Relaxed surfaces of Cu2Mn9Al5 (P4mm)

Miller indices refer to the conventional cell with roughly a = 3.9 Å, c = 14.2 Å. A slab's termination, or an adsorbate's site, needn't be the most stable one. Unless it was free, the lattice is the bulk crystal's, which may come from another functional.

A (001) slab (5 Al, 2 Cu and 9 Mn atoms, net moment 4 μB), relaxed in RPBE with the first 8 atoms held:
16
Lattice="3.8725 0 0 0 3.8725 0 0 0 26.6921" pbc="T T F"
Al 1.936 1.936 5.936
Mn 0 0 6.004
Mn 1.936 0 7.689
Mn 0 1.936 7.689
Al 0 0 9.446
Mn 1.936 1.936 9.452
Mn 1.936 0 11.211
Mn 0 1.936 11.211
Mn 0 0 12.987
Al 1.936 1.936 12.967
Mn 1.936 0 14.729
Mn 0 1.936 14.729
Al 0 0 16.476
Al 1.936 1.936 16.472
Cu 1.936 0 18.187
Cu 0 1.936 18.187

A (001) slab with H added as an adsorbate (20 Al, 8 Cu, 1 H and 36 Mn atoms, net moment 15.4 μB), relaxed in RPBE with the first 32 atoms held:
65
Lattice="7.745 0 0 0 7.745 0 0 0 26.6921" pbc="T T F"
Cu 1.936 0 5.996
Cu 5.809 0 5.996
Cu 0 1.936 5.996
Cu 3.873 1.936 5.996
Cu 1.936 3.873 5.996
Cu 5.809 3.873 5.996
Cu 0 5.809 5.996
Cu 3.873 5.809 5.996
Al 0 0 7.708
Al 3.873 0 7.708
Al 1.936 1.936 7.712
Al 5.809 1.936 7.712
Al 0 3.873 7.708
Al 3.873 3.873 7.708
Al 1.936 5.809 7.712
Al 5.809 5.809 7.712
Mn 1.936 0 9.455
Mn 5.809 0 9.455
Mn 0 1.936 9.455
Mn 3.873 1.936 9.455
Mn 1.936 3.873 9.455
Mn 5.809 3.873 9.455
Mn 0 5.809 9.455
Mn 3.873 5.809 9.455
Mn 0 0 11.214
Mn 3.873 0 11.214
Al 1.936 1.936 11.226
Al 5.809 1.936 11.226
Mn 0 3.873 11.214
Mn 3.873 3.873 11.214
Al 1.936 5.809 11.226
Al 5.809 5.809 11.226
Mn 5.802 0.001 12.977
Mn 3.872 1.937 12.984
Mn 7.744 1.945 12.987
Mn 1.937 3.872 12.984
Mn 5.807 3.873 12.988
Mn 0.001 5.802 12.977
Mn 3.873 5.807 12.988
Mn 1.945 7.744 12.987
Mn 1.935 1.935 14.733
Mn 5.803 1.941 14.728
Mn 1.941 5.803 14.728
Mn 5.808 5.808 14.725
Al 7.74 7.74 14.723
Al 3.887 0.003 14.765
Al 0.003 3.887 14.765
Al 3.864 3.864 14.769
Mn 5.848 0.002 16.504
Mn 3.862 1.928 16.542
Mn 7.73 1.926 16.457
Mn 1.928 3.862 16.542
Mn 5.802 3.878 16.51
Mn 0.002 5.848 16.504
Mn 3.878 5.802 16.51
Mn 1.926 7.73 16.457
Mn 7.697 3.907 18.14
Mn 3.907 7.697 18.14
Al 1.899 1.899 18.209
Al 5.817 1.925 18.244
Mn 3.903 3.903 18.18
Al 1.925 5.817 18.244
Mn 0.048 0.048 18.297
Al 5.838 5.838 18.265
H 1.036 1.036 19.464

A (001) slab with H added as an adsorbate (20 Al, 8 Cu, 1 H and 36 Mn atoms, net moment 15.5 μB), relaxed in RPBE with the first 32 atoms held:
65
Lattice="7.745 0 0 0 7.745 0 0 0 26.6921" pbc="T T F"
Cu 1.936 0 5.996
Cu 5.809 0 5.996
Cu 0 1.936 5.996
Cu 3.873 1.936 5.996
Cu 1.936 3.873 5.996
Cu 5.809 3.873 5.996
Cu 0 5.809 5.996
Cu 3.873 5.809 5.996
Al 0 0 7.708
Al 3.873 0 7.708
Al 1.936 1.936 7.712
Al 5.809 1.936 7.712
Al 0 3.873 7.708
Al 3.873 3.873 7.708
Al 1.936 5.809 7.712
Al 5.809 5.809 7.712
Mn 1.936 0 9.455
Mn 5.809 0 9.455
Mn 0 1.936 9.455
Mn 3.873 1.936 9.455
Mn 1.936 3.873 9.455
Mn 5.809 3.873 9.455
Mn 0 5.809 9.455
Mn 3.873 5.809 9.455
Mn 0 0 11.214
Mn 3.873 0 11.214
Al 1.936 1.936 11.226
Al 5.809 1.936 11.226
Mn 0 3.873 11.214
Mn 3.873 3.873 11.214
Al 1.936 5.809 11.226
Al 5.809 5.809 11.226
Mn 1.932 0.003 12.985
Mn 5.813 0.003 12.985
Mn 0 1.937 12.979
Mn 3.872 1.937 12.99
Mn 1.932 3.871 12.985
Mn 5.813 3.871 12.985
Mn 0 5.81 12.992
Mn 3.873 5.81 12.981
Mn 1.923 1.937 14.74
Mn 5.822 1.937 14.74
Al 3.873 3.882 14.747
Mn 1.931 5.81 14.719
Mn 5.814 5.81 14.719
Al 3.873 7.739 14.748
Al 0 0.01 14.769
Al 0 3.864 14.768
Mn 3.873 1.939 16.468
Mn 1.939 3.879 16.499
Mn 5.806 3.879 16.499
Mn 0 5.81 16.512
Mn 3.872 5.81 16.502
Mn 1.939 7.744 16.5
Mn 5.806 7.744 16.5
Mn 0 1.938 16.578
Al 2.035 1.939 18.236
Al 5.71 1.939 18.236
Mn 0 3.909 18.202
Mn 3.872 3.907 18.182
Mn 0 7.717 18.205
Mn 3.873 7.716 18.181
Al 1.936 5.812 18.253
Al 5.809 5.812 18.253
H 7.743 1.934 18.407

A (001) slab with N added as an adsorbate (20 Al, 8 Cu, 36 Mn and 1 N atoms, net moment 14.5 μB), relaxed in RPBE with the first 32 atoms held:
65
Lattice="7.745 0 0 0 7.745 0 0 0 26.6921" pbc="T T F"
Cu 1.936 0 5.996
Cu 5.809 0 5.996
Cu 0 1.936 5.996
Cu 3.873 1.936 5.996
Cu 1.936 3.873 5.996
Cu 5.809 3.873 5.996
Cu 0 5.809 5.996
Cu 3.873 5.809 5.996
Al 0 0 7.708
Al 3.873 0 7.708
Al 1.936 1.936 7.712
Al 5.809 1.936 7.712
Al 0 3.873 7.708
Al 3.873 3.873 7.708
Al 1.936 5.809 7.712
Al 5.809 5.809 7.712
Mn 1.936 0 9.455
Mn 5.809 0 9.455
Mn 0 1.936 9.455
Mn 3.873 1.936 9.455
Mn 1.936 3.873 9.455
Mn 5.809 3.873 9.455
Mn 0 5.809 9.455
Mn 3.873 5.809 9.455
Mn 0 0 11.214
Mn 3.873 0 11.214
Al 1.936 1.936 11.226
Al 5.809 1.936 11.226
Mn 0 3.873 11.214
Mn 3.873 3.873 11.214
Al 1.936 5.809 11.226
Al 5.809 5.809 11.226
Mn 1.939 0.001 12.98
Mn 5.806 0.001 12.98
Mn 0 1.936 12.989
Mn 3.873 1.936 12.973
Mn 1.939 3.872 12.98
Mn 5.806 3.872 12.98
Mn 0 5.809 12.983
Mn 3.873 5.809 12.985
Mn 1.935 1.936 14.731
Mn 5.81 1.936 14.731
Al 0 3.876 14.747
Mn 1.942 5.809 14.723
Mn 5.803 5.809 14.723
Al 0 7.741 14.747
Al 3.873 0.007 14.757
Al 3.873 3.865 14.757
Mn 0 1.936 16.486
Mn 1.927 3.879 16.491
Mn 5.818 3.879 16.491
Mn 0 5.809 16.485
Mn 3.873 5.809 16.509
Mn 1.927 7.739 16.491
Mn 5.818 7.739 16.491
Mn 3.873 1.936 16.55
Al 1.935 1.936 18.248
Al 5.81 1.936 18.248
Mn 0 3.901 18.196
Mn 3.873 3.928 18.171
Al 1.912 5.809 18.238
Al 5.833 5.809 18.238
Mn 0 7.717 18.196
Mn 3.873 7.69 18.171
N 0 1.936 18.552

A (001) slab (20 Al, 8 Cu and 36 Mn atoms, net moment 16 μB), relaxed in RPBE with the first 32 atoms held:
64
Lattice="7.745 0 0 0 7.745 0 0 0 26.6921" pbc="T T F"
Cu 1.936 0 5.996
Cu 5.809 0 5.996
Cu 0 1.936 5.996
Cu 3.873 1.936 5.996
Cu 1.936 3.873 5.996
Cu 5.809 3.873 5.996
Cu 0 5.809 5.996
Cu 3.873 5.809 5.996
Al 0 0 7.708
Al 3.873 0 7.708
Al 1.936 1.936 7.712
Al 5.809 1.936 7.712
Al 0 3.873 7.708
Al 3.873 3.873 7.708
Al 1.936 5.809 7.712
Al 5.809 5.809 7.712
Mn 1.936 0 9.455
Mn 5.809 0 9.455
Mn 0 1.936 9.455
Mn 3.873 1.936 9.455
Mn 1.936 3.873 9.455
Mn 5.809 3.873 9.455
Mn 0 5.809 9.455
Mn 3.873 5.809 9.455
Mn 0 0 11.214
Mn 3.873 0 11.214
Al 1.936 1.936 11.226
Al 5.809 1.936 11.226
Mn 0 3.873 11.214
Mn 3.873 3.873 11.214
Al 1.936 5.809 11.226
Al 5.809 5.809 11.226
Mn 1.936 0 12.984
Mn 5.809 0 12.984
Mn 0 1.936 12.985
Mn 3.873 1.936 12.984
Mn 1.936 3.872 12.984
Mn 5.809 3.872 12.984
Mn 0 5.809 12.984
Mn 3.873 5.809 12.985
Mn 1.936 1.936 14.727
Mn 5.809 1.936 14.727
Mn 1.936 5.809 14.727
Mn 5.809 5.809 14.727
Al 0 -0.001 14.757
Al 3.873 0.001 14.758
Al 0 3.873 14.757
Al 3.873 3.872 14.758
Mn 1.936 0 16.508
Mn 5.809 0 16.508
Mn 0 1.936 16.507
Mn 3.873 1.936 16.51
Mn 1.936 3.873 16.508
Mn 5.809 3.873 16.508
Mn 0 5.809 16.509
Mn 3.873 5.809 16.509
Mn 0 0 18.192
Mn 3.873 0 18.19
Mn 0 3.873 18.192
Mn 3.873 3.873 18.19
Al 1.935 1.936 18.262
Al 5.81 1.936 18.262
Al 1.936 5.809 18.262
Al 5.809 5.809 18.262
